Relaxed structures from a DFT study of the reaction Al(acac)(CH3)* → Al(acac)* + CH3* on Al-terminated θ-CuAl2(001) precovered with 10.9 O per nm²

They can include metastable forms and reference structures, such as a clean host or a free molecule. Learned potentials proposed many of the starting structures, and made any amorphous part.

A slab (Al64Cu24O16), relaxed in rev-vdW-DF2 with the first 48 atoms held:
104
Lattice="12.0884 0 0 0 12.0884 0 0 0 25" pbc="T T F"
Al 3.979 0.957 6
Al 10.023 0.957 6
Al 0.957 2.065 6
Al 7.001 2.065 6
Al 5.088 3.979 6
Al 11.132 3.979 6
Al 2.065 5.088 6
Al 8.11 5.088 6
Al 3.979 7.001 6
Al 10.023 7.001 6
Al 0.957 8.11 6
Al 7.001 8.11 6
Al 5.088 10.023 6
Al 11.132 10.023 6
Al 2.065 11.132 6
Al 8.11 11.132 6
Cu 0 0 7.218
Cu 6.044 0 7.218
Cu 3.022 3.022 7.218
Cu 9.066 3.022 7.218
Cu 0 6.044 7.218
Cu 6.044 6.044 7.218
Cu 3.022 9.066 7.218
Cu 9.066 9.066 7.218
Al 2.065 0.957 8.435
Al 8.11 0.957 8.435
Al 5.088 2.065 8.435
Al 11.132 2.065 8.435
Al 0.957 3.979 8.435
Al 7.001 3.979 8.435
Al 3.979 5.088 8.435
Al 10.023 5.088 8.435
Al 2.065 7.001 8.435
Al 8.11 7.001 8.435
Al 5.088 8.11 8.435
Al 11.132 8.11 8.435
Al 0.957 10.023 8.435
Al 7.001 10.023 8.435
Al 3.979 11.132 8.435
Al 10.023 11.132 8.435
Cu 0 0 9.653
Cu 6.044 0 9.653
Cu 3.022 3.022 9.653
Cu 9.066 3.022 9.653
Cu 0 6.044 9.653
Cu 6.044 6.044 9.653
Cu 3.022 9.066 9.653
Cu 9.066 9.066 9.653
Al 9.927 6.886 10.667
Al 11.234 3.845 10.792
Al 1.996 5.047 10.807
Al 7.97 4.954 10.847
Al 3.959 6.95 10.801
Al 7.017 8.142 10.828
Al 11.18 10.008 10.762
Al 6.981 2.107 10.895
Al 1.026 8.024 10.893
Al 5.128 10.139 10.857
Al 2.04 11.072 10.92
Al 8.063 11.091 10.895
Al 10.062 0.979 11.035
Al 3.992 1.052 11.007
Al 1.053 1.858 11.034
Al 4.948 4.104 11.021
Cu 6.066 6.173 11.934
Cu 11.953 6.002 12.013
Cu 6.076 0.101 12.13
Cu 9.124 3.07 12.068
Cu 9.286 8.88 12.06
Cu 3.288 9.026 12.058
Cu 12.049 11.902 12.067
Cu 2.856 3.11 12.233
Al 9.867 5.289 12.922
Al 1.887 5.107 13.574
Al 11.964 7.831 13.637
Al 7.434 7.033 13.722
Al 7.346 10.674 13.7
O 10.536 8.924 13.809
Al 1.341 10.713 13.789
Al 10.572 10.715 13.827
Al 5.826 2.161 13.881
Al 7.738 3.96 13.9
Al 9.082 1.302 13.969
Al 5.109 5.618 14.002
O 7.353 8.845 13.976
Al 2.624 1.461 14.126
O 3.91 8.672 14.122
O 1.284 8.952 14.104
Al 4.631 11.685 14.056
O 8.528 5.636 14.206
O 8.924 11.5 14.184
O 2.838 11.617 14.19
O 5.923 4 14.266
O 3.38 5.936 14.293
Al 2.531 7.605 14.305
Al 0.018 1.016 14.55
O 7.578 2.183 14.519
O 1.033 6.55 14.452
Al 5.594 8.726 14.599
O 4.46 1.342 14.69
O 10.541 1.664 14.825
O 5.775 10.53 14.843
O 5.979 6.969 14.93
O 11.998 11.267 14.858
